Relaxed structures from a DFT study of O at the Σ11 (332)[1-10] symmetric tilt grain boundary in bcc Mo

They can include metastable forms and reference structures, such as a clean host or a free molecule. Learned potentials proposed many of the starting structures, and made any amorphous part.

A periodic cell (Mo152O), relaxed in r2SCAN with the first 24 atoms held:
153
Lattice="8.9117 5.225 0 -8.9117 5.225 0 0 0 25.9668" pbc="T T T"
Mo 0 1.098 0.653
Mo -4.456 6.323 0.653
Mo 0 6.323 0.653
Mo 4.456 6.323 0.653
Mo -6.684 4.911 0.96
Mo -2.228 4.911 0.96
Mo 2.228 4.911 0.96
Mo 6.684 4.911 0.96
Mo -4.456 3.46 1.868
Mo 0 3.46 1.868
Mo 4.456 3.46 1.868
Mo 0 8.685 1.868
Mo 0 0.848 24.099
Mo -4.456 6.073 24.099
Mo 0 6.073 24.099
Mo 4.456 6.073 24.099
Mo -2.228 2.299 25.007
Mo 2.228 2.299 25.007
Mo -2.228 7.524 25.007
Mo 2.228 7.524 25.007
Mo -4.456 3.711 25.314
Mo 0 3.711 25.314
Mo 4.456 3.711 25.314
Mo 0 8.936 25.314
Mo -2.228 2.026 2.448
Mo 2.227 2.026 2.447
Mo -2.229 7.251 2.448
Mo 2.228 7.251 2.448
Mo 0.001 0.581 3.145
Mo -4.455 5.807 3.144
Mo 0.001 5.807 3.143
Mo 4.458 5.808 3.144
Mo -6.682 4.396 3.777
Mo -2.227 4.396 3.777
Mo 2.229 4.397 3.777
Mo 6.684 4.396 3.777
Mo -4.454 2.963 4.486
Mo 0.002 2.964 4.484
Mo 4.457 2.963 4.485
Mo 0.001 8.187 4.484
Mo -2.223 1.539 5.132
Mo 2.232 1.539 5.131
Mo -2.224 6.763 5.132
Mo 2.232 6.763 5.131
Mo 0.003 0.108 5.807
Mo -4.452 5.332 5.81
Mo 0.003 5.331 5.809
Mo 4.459 5.331 5.81
Mo -2.224 3.905 6.479
Mo 2.233 3.905 6.48
Mo -2.224 9.13 6.478
Mo 2.234 9.13 6.478
Mo -4.45 7.701 7.149
Mo 0.006 7.701 7.148
Mo 4.463 7.701 7.15
Mo 0.007 2.478 7.153
Mo -6.676 6.273 7.827
Mo -2.226 6.27 7.826
Mo 2.236 6.271 7.825
Mo 6.686 6.272 7.827
Mo -4.45 4.847 8.478
Mo 0.007 4.847 8.473
Mo 4.467 4.847 8.479
Mo 0.007 10.074 8.466
Mo -2.223 3.414 9.184
Mo 2.239 3.415 9.183
Mo -2.228 8.636 9.176
Mo 2.245 8.636 9.175
Mo 0.007 2.007 9.813
Mo -4.449 7.228 9.822
Mo 0.007 7.222 9.8
Mo 4.464 7.228 9.822
Mo -6.676 5.786 10.508
Mo -2.222 5.781 10.511
Mo 2.242 5.782 10.508
Mo 6.696 5.785 10.514
Mo 0.012 9.559 11.047
Mo 0.011 4.346 11.095
Mo -4.448 4.358 11.111
Mo 4.467 4.358 11.111
Mo -2.224 2.892 11.993
Mo 2.238 2.896 11.989
Mo -2.223 8.126 11.989
Mo 2.237 8.131 11.985
Mo 0.01 1.479 12.324
Mo -4.445 6.714 12.325
Mo 0.01 6.689 12.291
Mo 4.455 6.714 12.326
Mo -0.006 9.297 13.532
Mo -0.005 4.034 13.616
Mo -4.443 4.072 13.628
Mo 4.44 4.073 13.628
Mo -6.662 5.468 13.869
Mo -2.226 5.484 13.903
Mo 2.223 5.485 13.902
Mo 6.657 5.474 13.874
Mo -0.008 1.719 14.827
Mo -0.008 6.824 14.789
Mo -4.489 6.94 14.85
Mo 4.481 6.94 14.851
Mo -2.225 3.175 15.429
Mo 2.216 3.175 15.427
Mo -2.255 8.328 15.395
Mo 2.246 8.33 15.392
Mo -0.004 9.478 15.931
Mo -4.476 4.611 16.13
Mo -0.002 4.624 16.135
Mo 4.47 4.611 16.129
Mo -6.692 6.02 16.738
Mo 6.682 6.02 16.745
O 0.002 0.764 16.823
Mo -2.243 6.015 16.763
Mo 2.235 6.017 16.761
Mo -0.002 7.426 17.484
Mo -4.475 7.452 17.469
Mo 4.471 7.452 17.467
Mo -0.005 2.53 17.64
Mo -2.256 3.699 18.144
Mo 2.249 3.698 18.142
Mo -2.231 8.868 18.114
Mo 2.225 8.868 18.113
Mo -4.478 5.1 18.799
Mo 4.474 5.099 18.799
Mo -0.001 10.314 18.818
Mo -0.002 5.188 18.859
Mo -2.237 1.317 19.49
Mo 2.233 1.316 19.488
Mo -2.243 6.536 19.485
Mo 2.239 6.536 19.484
Mo -4.463 2.738 20.15
Mo 4.46 2.738 20.151
Mo -0.002 2.762 20.192
Mo -0.002 7.989 20.16
Mo -6.686 4.165 20.824
Mo -2.239 4.176 20.841
Mo 2.237 4.176 20.84
Mo 6.684 4.166 20.825
Mo 0 0.363 21.471
Mo -4.465 5.589 21.477
Mo -0.001 5.598 21.492
Mo 4.461 5.59 21.477
Mo -2.229 1.796 22.192
Mo 2.23 1.795 22.192
Mo -2.228 7.022 22.187
Mo 2.228 7.022 22.186
Mo -4.46 3.202 22.821
Mo -0.002 3.202 22.832
Mo 4.457 3.202 22.821
Mo -0.001 8.43 22.823
Mo -6.687 4.646 23.512
Mo -2.232 4.649 23.521
Mo 2.231 4.649 23.521
Mo 6.687 4.647 23.512

A periodic cell (Mo152O), relaxed in r2SCAN with the first 24 atoms held:
153
Lattice="8.9117 5.225 0 -8.9117 5.225 0 0 0 25.9668" pbc="T T T"
Mo 0 1.098 0.653
Mo -4.456 6.323 0.653
Mo 0 6.323 0.653
Mo 4.456 6.323 0.653
Mo -6.684 4.911 0.96
Mo -2.228 4.911 0.96
Mo 2.228 4.911 0.96
Mo 6.684 4.911 0.96
Mo -4.456 3.46 1.868
Mo 0 3.46 1.868
Mo 4.456 3.46 1.868
Mo 0 8.685 1.868
Mo 0 0.848 24.099
Mo -4.456 6.073 24.099
Mo 0 6.073 24.099
Mo 4.456 6.073 24.099
Mo -2.228 2.299 25.007
Mo 2.228 2.299 25.007
Mo -2.228 7.524 25.007
Mo 2.228 7.524 25.007
Mo -4.456 3.711 25.314
Mo 0 3.711 25.314
Mo 4.456 3.711 25.314
Mo 0 8.936 25.314
Mo -2.229 2.026 2.449
Mo 2.226 2.027 2.45
Mo -2.23 7.252 2.448
Mo 2.226 7.251 2.449
Mo -0.001 0.583 3.146
Mo -4.458 5.808 3.146
Mo 0 5.807 3.145
Mo 4.455 5.807 3.146
Mo -6.687 4.395 3.777
Mo -2.228 4.397 3.78
Mo 2.228 4.397 3.778
Mo 6.684 4.397 3.78
Mo -4.457 2.963 4.485
Mo -0.002 2.963 4.487
Mo 4.454 2.964 4.487
Mo -0.004 8.188 4.486
Mo -2.227 1.54 5.135
Mo 2.227 1.541 5.135
Mo -2.229 6.763 5.131
Mo 2.228 6.764 5.135
Mo -0.001 0.109 5.812
Mo -4.46 5.331 5.807
Mo 0.002 5.332 5.811
Mo 4.454 5.332 5.81
Mo -2.227 3.906 6.479
Mo 2.228 3.906 6.484
Mo -2.228 9.133 6.485
Mo 2.223 9.131 6.476
Mo -0.005 7.701 7.147
Mo 0.002 2.479 7.158
Mo -4.454 7.706 7.151
Mo 4.459 7.7 7.152
Mo -6.684 6.276 7.833
Mo -2.225 6.27 7.827
Mo 2.226 6.271 7.83
Mo 6.683 6.271 7.83
Mo 0.004 4.849 8.48
Mo 4.461 4.848 8.486
Mo -4.459 4.853 8.466
Mo 0.002 10.074 8.483
Mo -2.225 3.407 9.184
Mo 2.241 3.415 9.188
Mo -2.223 8.641 9.183
Mo 2.206 8.631 9.157
Mo 0.002 2.005 9.825
Mo -4.452 7.235 9.822
Mo -0.006 7.223 9.823
Mo 4.453 7.222 9.817
Mo -6.672 5.79 10.53
Mo -2.202 5.79 10.495
Mo 2.231 5.791 10.529
Mo 6.694 5.798 10.537
Mo -4.565 4.312 11.02
Mo 0.062 4.34 11.096
Mo 4.472 4.353 11.113
Mo 0.017 9.581 11.098
Mo -2.188 2.892 12.045
Mo 2.281 2.89 12.044
Mo 2.215 8.121 12.047
Mo -2.186 8.231 12.012
Mo 0.01 1.502 12.333
O -3.015 4.906 12.304
Mo -4.365 6.738 12.332
Mo -0.025 6.717 12.321
Mo 4.443 6.732 12.33
Mo 4.465 4.142 13.637
Mo 0.036 4.158 13.631
Mo 0.017 9.383 13.629
Mo -4.457 4.13 13.662
Mo 6.685 5.583 13.945
Mo -6.665 5.555 13.985
Mo 2.247 5.569 13.966
Mo -2.175 5.621 14.135
Mo 0.019 7.022 14.848
Mo 0.003 1.8 14.854
Mo -4.465 7.022 14.864
Mo 4.465 7.025 14.856
Mo -2.217 8.445 15.448
Mo -2.213 3.214 15.471
Mo 2.232 3.215 15.45
Mo 2.238 8.44 15.453
Mo 4.466 4.659 16.141
Mo 0.004 9.885 16.136
Mo -4.456 4.658 16.16
Mo 0.02 4.66 16.157
Mo -6.682 6.065 16.782
Mo -2.212 6.075 16.803
Mo 2.239 6.067 16.781
Mo 6.688 6.066 16.781
Mo 0.009 2.271 17.486
Mo -4.451 7.501 17.491
Mo 0.009 7.5 17.487
Mo 4.463 7.497 17.489
Mo -2.221 3.695 18.139
Mo 2.235 3.693 18.139
Mo -2.222 8.925 18.136
Mo 2.229 8.919 18.14
Mo -4.455 5.12 18.822
Mo 0.009 5.12 18.816
Mo 4.461 5.121 18.812
Mo 0.004 10.344 18.811
Mo -2.224 1.321 19.486
Mo 2.231 1.32 19.485
Mo -2.225 6.544 19.487
Mo 2.232 6.544 19.484
Mo -4.452 2.744 20.156
Mo 0.003 2.744 20.155
Mo 4.459 2.746 20.156
Mo 0.002 7.969 20.157
Mo -6.683 4.17 20.835
Mo -2.224 4.17 20.837
Mo 2.232 4.171 20.834
Mo 6.688 4.172 20.833
Mo 0.001 0.367 21.479
Mo -4.457 5.591 21.48
Mo 0.002 5.592 21.481
Mo 4.457 5.592 21.479
Mo -2.225 1.796 22.188
Mo 2.23 1.797 22.188
Mo -2.226 7.022 22.188
Mo 2.23 7.021 22.187
Mo -4.456 3.202 22.823
Mo 0.002 3.203 22.824
Mo 4.457 3.203 22.822
Mo 0 8.428 22.823
Mo -6.684 4.648 23.517
Mo -2.228 4.648 23.517
Mo 2.228 4.648 23.518
Mo 6.684 4.648 23.517

A periodic cell (Mo152O), relaxed in r2SCAN with the first 24 atoms held:
153
Lattice="8.9117 5.225 0 -8.9117 5.225 0 0 0 25.9668" pbc="T T T"
Mo 0 1.098 0.653
Mo -4.456 6.323 0.653
Mo 0 6.323 0.653
Mo 4.456 6.323 0.653
Mo -6.684 4.911 0.96
Mo -2.228 4.911 0.96
Mo 2.228 4.911 0.96
Mo 6.684 4.911 0.96
Mo -4.456 3.46 1.868
Mo 0 3.46 1.868
Mo 4.456 3.46 1.868
Mo 0 8.685 1.868
Mo 0 0.848 24.099
Mo -4.456 6.073 24.099
Mo 0 6.073 24.099
Mo 4.456 6.073 24.099
Mo -2.228 2.299 25.007
Mo 2.228 2.299 25.007
Mo -2.228 7.524 25.007
Mo 2.228 7.524 25.007
Mo -4.456 3.711 25.314
Mo 0 3.711 25.314
Mo 4.456 3.711 25.314
Mo 0 8.936 25.314
Mo -2.228 2.028 2.447
Mo 2.228 2.027 2.448
Mo -2.229 7.253 2.448
Mo 2.228 7.255 2.446
Mo -0.001 0.585 3.143
Mo -4.454 5.81 3.142
Mo -0.001 5.81 3.143
Mo 4.457 5.811 3.144
Mo -6.683 4.4 3.778
Mo -2.228 4.4 3.776
Mo 2.229 4.403 3.776
Mo 6.684 4.4 3.776
Mo -4.455 2.968 4.484
Mo 0.002 2.969 4.485
Mo 4.453 2.969 4.486
Mo 0 8.193 4.485
Mo -2.226 1.546 5.132
Mo 2.23 1.545 5.127
Mo -2.223 6.771 5.133
Mo 2.23 6.77 5.131
Mo 0 0.115 5.808
Mo -4.452 5.34 5.809
Mo 0 5.339 5.807
Mo 4.459 5.34 5.809
Mo -2.225 3.912 6.477
Mo 2.231 3.917 6.484
Mo -2.227 9.137 6.477
Mo 2.231 9.138 6.476
Mo 0 2.489 7.144
Mo -4.447 7.713 7.143
Mo 0.007 7.712 7.154
Mo 4.458 7.711 7.152
Mo -6.68 6.285 7.82
Mo -2.225 6.278 7.831
Mo 2.23 6.285 7.824
Mo 6.689 6.279 7.833
Mo -4.443 4.855 8.469
Mo 0.001 4.867 8.476
Mo 4.468 4.867 8.477
Mo -0.003 10.079 8.469
Mo -2.23 3.422 9.179
Mo 2.234 3.428 9.161
Mo -2.214 8.645 9.178
Mo 2.235 8.655 9.174
Mo -0.013 2.029 9.796
Mo -0.007 7.232 9.824
Mo 4.473 7.231 9.823
Mo -4.432 7.255 9.797
Mo -6.678 5.76 10.436
Mo -2.243 5.797 10.547
Mo 2.235 5.809 10.499
Mo 6.714 5.8 10.548
Mo -4.419 4.321 11.094
Mo -0.039 4.37 11.083
Mo 4.51 4.372 11.085
Mo -0.023 9.546 11.092
Mo 2.233 8.154 12.003
Mo -2.185 2.866 12.066
Mo -2.257 8.093 12.066
Mo 2.235 3.405 12.174
O 2.233 1.397 12.332
Mo 0.119 1.47 12.317
Mo -4.565 6.696 12.313
Mo 0.024 6.722 12.342
Mo 4.44 6.724 12.343
Mo -4.453 4.138 13.636
Mo 0.001 4.144 13.627
Mo 4.46 4.145 13.628
Mo 0.002 9.363 13.635
Mo -2.24 5.566 13.954
Mo 2.23 5.58 14.038
Mo 6.702 5.566 13.954
Mo -6.68 5.563 14.128
Mo -0.038 1.799 14.873
Mo -4.416 7.024 14.872
Mo -0.012 7.013 14.858
Mo 4.473 7.012 14.859
Mo -2.23 3.212 15.45
Mo 2.23 3.21 15.481
Mo -2.221 8.434 15.45
Mo 2.23 8.437 15.473
Mo -0.004 4.659 16.148
Mo 4.465 4.658 16.148
Mo -4.44 4.648 16.158
Mo -0.011 9.874 16.157
Mo -6.682 6.06 16.79
Mo -2.224 6.058 16.787
Mo 2.23 6.066 16.785
Mo 6.682 6.057 16.787
Mo -0.003 2.268 17.495
Mo -4.448 7.493 17.494
Mo -0.001 7.491 17.49
Mo 4.461 7.492 17.489
Mo -2.225 3.688 18.145
Mo 2.229 3.689 18.137
Mo -2.229 8.914 18.145
Mo 2.229 8.912 18.142
Mo -4.453 5.116 18.819
Mo 0.001 5.115 18.816
Mo 4.457 5.115 18.816
Mo 0.001 10.341 18.819
Mo -2.229 1.315 19.489
Mo 2.229 1.315 19.494
Mo -2.226 6.539 19.489
Mo 2.228 6.539 19.486
Mo -4.455 2.739 20.158
Mo 0.001 2.741 20.158
Mo 4.456 2.741 20.159
Mo 0 7.965 20.158
Mo -6.683 4.167 20.837
Mo -2.227 4.168 20.836
Mo 2.229 4.169 20.837
Mo 6.684 4.167 20.836
Mo -0.003 0.363 21.484
Mo -4.455 5.588 21.484
Mo -0.001 5.589 21.482
Mo 4.455 5.589 21.482
Mo -2.227 1.794 22.19
Mo 2.229 1.794 22.188
Mo -2.227 7.02 22.19
Mo 2.228 7.02 22.189
Mo -4.455 3.201 22.824
Mo -0.001 3.201 22.824
Mo 4.456 3.201 22.824
Mo -0.001 8.427 22.824
Mo -6.684 4.647 23.518
Mo -2.228 4.647 23.52
Mo 2.227 4.647 23.517
Mo 6.683 4.646 23.52

A periodic cell (Mo152O), relaxed in r2SCAN with the first 24 atoms held:
153
Lattice="8.9117 5.225 0 -8.9117 5.225 0 0 0 25.9668" pbc="T T T"
Mo 0 1.098 0.653
Mo -4.456 6.323 0.653
Mo 0 6.323 0.653
Mo 4.456 6.323 0.653
Mo -6.684 4.911 0.96
Mo -2.228 4.911 0.96
Mo 2.228 4.911 0.96
Mo 6.684 4.911 0.96
Mo -4.456 3.46 1.868
Mo 0 3.46 1.868
Mo 4.456 3.46 1.868
Mo 0 8.685 1.868
Mo 0 0.848 24.099
Mo -4.456 6.073 24.099
Mo 0 6.073 24.099
Mo 4.456 6.073 24.099
Mo -2.228 2.299 25.007
Mo 2.228 2.299 25.007
Mo -2.228 7.524 25.007
Mo 2.228 7.524 25.007
Mo -4.456 3.711 25.314
Mo 0 3.711 25.314
Mo 4.456 3.711 25.314
Mo 0 8.936 25.314
Mo -2.232 2.013 2.443
Mo 2.224 2.015 2.447
Mo -2.231 7.241 2.444
Mo 2.227 7.242 2.447
Mo -0.003 0.571 3.146
Mo -4.458 5.795 3.147
Mo -0.003 5.796 3.148
Mo 4.45 5.795 3.146
Mo -6.685 4.379 3.78
Mo -2.231 4.381 3.779
Mo 2.223 4.379 3.776
Mo 6.681 4.377 3.78
Mo -4.461 2.944 4.486
Mo -0.007 2.942 4.481
Mo 4.449 2.941 4.486
Mo -0.007 8.165 4.486
Mo -2.237 1.513 5.129
Mo 2.228 1.514 5.135
Mo -2.232 6.735 5.135
Mo 2.225 6.737 5.139
Mo -0.002 0.075 5.806
Mo -4.461 5.304 5.816
Mo -0.002 5.305 5.808
Mo 4.441 5.301 5.804
Mo -2.238 3.876 6.481
Mo 2.227 3.869 6.491
Mo -2.235 9.097 6.481
Mo 2.222 9.098 6.483
Mo -0.011 2.443 7.131
Mo -4.453 7.666 7.153
Mo -0.003 7.661 7.153
Mo 4.451 7.667 7.156
Mo -6.687 6.226 7.837
Mo -2.223 6.228 7.838
Mo 2.224 6.234 7.837
Mo 6.646 6.218 7.8
Mo -4.46 4.812 8.488
Mo -0.006 4.812 8.478
Mo 4.445 4.802 8.485
Mo -0.006 10.021 8.469
Mo -2.239 3.374 9.192
Mo 2.26 3.37 9.18
Mo -2.22 8.59 9.188
Mo 2.223 8.593 9.182
Mo -0.146 1.901 9.694
Mo -4.389 7.174 9.808
Mo 0.003 7.176 9.829
Mo 4.465 7.187 9.816
Mo -6.639 5.75 10.579
Mo -2.182 5.691 10.597
Mo 6.663 5.726 10.566
Mo 2.251 5.774 10.551
O 1.409 2.456 10.962
Mo 0.056 4.301 11.039
Mo -0.009 9.507 11.047
Mo -4.461 4.288 11.06
Mo 4.456 4.278 11.052
Mo -2.196 8.096 12.122
Mo 2.242 8.152 12.092
Mo 0.031 1.471 12.289
Mo -4.418 6.712 12.323
Mo 0.04 6.711 12.339
Mo 4.445 6.704 12.319
Mo -2.218 2.827 12.565
Mo 2.318 2.878 12.82
Mo -4.41 4.226 13.604
Mo 0.008 4.238 13.604
Mo 4.481 4.224 13.605
Mo 0.018 9.476 13.592
Mo 6.707 5.651 14.038
Mo -6.655 5.632 14.069
Mo -2.204 5.678 14.065
Mo 2.252 5.69 14.052
Mo 0.007 1.865 14.82
Mo 0.013 7.102 14.836
Mo 4.48 7.094 14.824
Mo -4.417 7.086 14.852
Mo -2.209 8.504 15.446
Mo 2.251 8.496 15.438
Mo -2.203 3.266 15.46
Mo 2.249 3.271 15.487
Mo 0.018 9.937 16.14
Mo -4.436 4.706 16.152
Mo 0.016 4.713 16.154
Mo 4.474 4.711 16.153
Mo -6.67 6.111 16.789
Mo -2.209 6.114 16.8
Mo 2.244 6.122 16.794
Mo 6.698 6.115 16.793
Mo 0.01 2.317 17.493
Mo -4.44 7.542 17.491
Mo 0.015 7.544 17.482
Mo 4.473 7.542 17.481
Mo -2.213 3.736 18.144
Mo 2.237 3.735 18.149
Mo -2.215 8.959 18.142
Mo 2.24 8.96 18.143
Mo -4.446 5.156 18.818
Mo 0.011 5.16 18.822
Mo 4.468 5.157 18.821
Mo 0.012 10.38 18.815
Mo -2.222 1.352 19.491
Mo 2.238 1.352 19.495
Mo -2.217 6.581 19.49
Mo 2.238 6.583 19.487
Mo -4.449 2.771 20.155
Mo 0.006 2.769 20.157
Mo 4.467 2.771 20.159
Mo 0.008 7.998 20.157
Mo -6.677 4.196 20.837
Mo -2.221 4.196 20.835
Mo 2.235 4.196 20.836
Mo 6.691 4.197 20.836
Mo 0.003 0.385 21.482
Mo -4.451 5.61 21.483
Mo 0.004 5.611 21.482
Mo 4.459 5.612 21.482
Mo -2.224 1.814 22.188
Mo 2.232 1.814 22.188
Mo -2.223 7.038 22.19
Mo 2.232 7.038 22.188
Mo -4.453 3.216 22.823
Mo 0.003 3.214 22.825
Mo 4.459 3.215 22.824
Mo 0.003 8.44 22.823
Mo -6.683 4.657 23.517
Mo -2.227 4.657 23.519
Mo 2.229 4.658 23.52
Mo 6.685 4.658 23.517

A slab (Mo152O), relaxed in r2SCAN with the first 24 atoms held:
153
Lattice="8.9117 5.225 0 -8.9117 5.225 0 0 0 37.54" pbc="T T F"
Mo -0.002 0.821 16.909
Mo -4.458 6.046 16.909
Mo -0.002 6.046 16.909
Mo 4.454 6.046 16.909
Mo -2.23 2.281 17.808
Mo 2.226 2.281 17.808
Mo -2.23 7.506 17.808
Mo 2.226 7.506 17.808
Mo -4.458 3.699 18.123
Mo -0.002 3.699 18.123
Mo 4.454 3.699 18.123
Mo -0.002 8.924 18.123
Mo -0.002 1.111 19.419
Mo -4.458 6.336 19.419
Mo -0.002 6.336 19.419
Mo 4.454 6.336 19.419
Mo -6.686 4.928 19.713
Mo -2.23 4.928 19.713
Mo 2.226 4.928 19.713
Mo 6.682 4.928 19.713
Mo -4.458 3.476 20.641
Mo -0.002 3.476 20.641
Mo 4.454 3.476 20.641
Mo -0.002 8.701 20.641
Mo -4.458 4.196 6.486
Mo -0.002 4.196 6.486
Mo 4.453 4.196 6.486
Mo -0.002 9.421 6.486
Mo -6.687 5.537 7.046
Mo -2.231 5.537 7.046
Mo 2.225 5.537 7.046
Mo 6.681 5.537 7.046
Mo -0.002 1.804 7.62
Mo -4.458 7.029 7.62
Mo -0.002 7.029 7.62
Mo 4.454 7.029 7.62
Mo -2.228 3.151 8.18
Mo 2.228 3.151 8.18
Mo -2.228 8.376 8.18
Mo 2.228 8.376 8.18
Mo -4.457 4.619 8.909
Mo -0.001 4.619 8.909
Mo 4.455 4.619 8.909
Mo -0.001 9.844 8.909
Mo -6.685 6.007 9.569
Mo -2.229 6.007 9.569
Mo 2.226 6.007 9.569
Mo 6.682 6.007 9.569
Mo 0 2.241 10.251
Mo -4.456 7.466 10.251
Mo 0 7.466 10.251
Mo 4.456 7.466 10.251
Mo -2.231 3.652 10.927
Mo 2.225 3.651 10.927
Mo -2.231 8.876 10.927
Mo 2.225 8.877 10.927
Mo -4.457 5.082 11.63
Mo -0.001 5.082 11.63
Mo 4.455 5.082 11.63
Mo -0.001 10.307 11.63
Mo -6.686 6.514 12.287
Mo -2.23 6.514 12.287
Mo 2.225 6.513 12.287
Mo 6.681 6.514 12.287
Mo -4.459 2.718 12.956
Mo -0.003 2.718 12.956
Mo 4.453 2.718 12.956
Mo -0.003 7.943 12.956
Mo -6.686 4.137 13.64
Mo -2.23 4.137 13.64
Mo 2.226 4.137 13.64
Mo 6.682 4.137 13.64
Mo -0.003 0.334 14.276
Mo -4.459 5.559 14.276
Mo -0.003 5.559 14.276
Mo 4.453 5.559 14.276
Mo -2.23 1.764 14.979
Mo 2.225 1.764 14.979
Mo -2.23 6.989 14.979
Mo 2.226 6.989 14.979
Mo -4.459 3.173 15.62
Mo -0.003 3.173 15.62
Mo 4.453 3.173 15.62
Mo -0.003 8.398 15.62
Mo -6.687 4.621 16.31
Mo -2.231 4.621 16.31
Mo 2.225 4.621 16.311
Mo 6.681 4.62 16.31
Mo -2.232 2.046 21.228
Mo 2.224 2.044 21.227
Mo -2.231 7.27 21.227
Mo 2.224 7.271 21.225
Mo -0.005 0.598 21.92
Mo -4.461 5.823 21.921
Mo -0.005 5.824 21.921
Mo 4.45 5.824 21.922
Mo -6.688 4.415 22.561
Mo -2.234 4.416 22.561
Mo 2.223 4.417 22.556
Mo 6.68 4.415 22.56
Mo -4.463 2.985 23.265
Mo -0.005 2.987 23.266
Mo 4.45 2.986 23.266
Mo -0.005 8.21 23.264
Mo -2.234 1.565 23.897
Mo 2.222 1.565 23.901
Mo -2.234 6.788 23.9
Mo 2.222 6.786 23.899
Mo -0.006 0.145 24.584
Mo -4.465 5.369 24.586
Mo -0.006 5.366 24.583
Mo 4.449 5.366 24.583
Mo -6.691 3.941 25.254
Mo -2.237 3.941 25.254
Mo 2.227 3.933 25.262
Mo 6.675 3.94 25.253
Mo -0.012 2.506 25.909
Mo -4.458 7.727 25.917
Mo -0.006 7.734 25.911
Mo 4.449 7.734 25.91
Mo -6.693 6.304 26.622
Mo -2.236 6.302 26.615
Mo 2.218 6.31 26.612
Mo 6.676 6.302 26.613
Mo -4.46 4.897 27.297
Mo -0.005 4.89 27.283
Mo 4.448 4.891 27.299
Mo -0.009 10.115 27.285
Mo 2.204 3.45 27.949
Mo -2.237 3.436 27.973
Mo -2.233 8.648 27.969
Mo 2.223 8.657 27.972
Mo 0.002 2.055 28.632
Mo -4.484 7.287 28.634
Mo -0.001 7.258 28.634
Mo 4.443 7.268 28.624
Mo -6.692 5.826 29.332
Mo -2.233 5.796 29.349
Mo 2.212 5.775 29.346
Mo 6.686 5.809 29.342
Mo -4.459 4.48 29.941
Mo -0.008 4.451 29.928
Mo 4.455 4.453 29.889
Mo -0.004 9.677 29.906
Mo -2.237 2.949 30.49
Mo -2.23 8.168 30.484
Mo 2.224 8.185 30.491
Mo 2.179 2.951 30.635
Mo 4.441 6.844 31.04
Mo -0.058 1.591 31.062
Mo 0.015 6.841 31.059
Mo -4.458 6.87 31.131
O 3.037 2.356 32.258
